Relaxed crystal structures

NaFeF3 (Cc), relaxed in r2SCAN+U:
{"group": "Cc", "cell": {"a": 9.671, "b": 5.499, "c": 5.652, "beta": 123.69}, "sites": [["Na", "4a", 0, 0.2485, 0], ["Fe", "4a", 0.2191, 0.2495, 0.6506], ["F", "4a", 0.1536, 0.4643, 0.8825], ["F", "4a", 0.2602, 0.0603, 0.3618], ["F", "4a", 0.4667, 0.3567, 0.8745]]}

FeSbF6 (R-3), relaxed in r2SCAN+U:
{"group": "R-3", "cell": {"a": 5.348, "c": 14.499}, "sites": [["Fe", "3a", 0, 0, 0], ["Sb", "3b", 0, 0, 0.5], ["F", "18f", 0.0238, 0.3876, 0.7448]]}

Cs2KSbF6 (R3m), relaxed in r2SCAN+U:
{"group": "R3m", "cell": {"a": 6.784, "c": 15.936}, "sites": [["Sb", "3a", 0, 0, 0.018], ["K", "3a", 0, 0, 0.5177], ["Cs", "3a", 0, 0, 0.2654], ["Cs", "3a", 0, 0, 0.7619], ["F", "9b", 0.1761, 0.8239, 0.0766], ["F", "9b", 0.8628, 0.1372, 0.9333]]}

Li2TlFeF6 (R-3), relaxed in r2SCAN+U:
{"group": "R-3", "cell": {"a": 5.624, "c": 14.77}, "sites": [["Li", "6c", 0, 0, 0.2829], ["Tl", "3a", 0, 0, 0], ["Fe", "3b", 0, 0, 0.5], ["F", "18f", 0.0215, 0.4506, 0.0881]]}

KLi2FeF6 (R3), relaxed in r2SCAN+U:
{"group": "R3", "cell": {"a": 5.406, "c": 14.637}, "sites": [["Fe", "3a", 0, 0, 0], ["Li", "3a", 0, 0, 0.2929], ["K", "3a", 0, 0, 0.5229], ["Li", "3a", 0, 0, 0.7922], ["F", "9b", 0.9652, 0.2928, 0.0649], ["F", "9b", 0.2146, 0.3104, 0.9125]]}
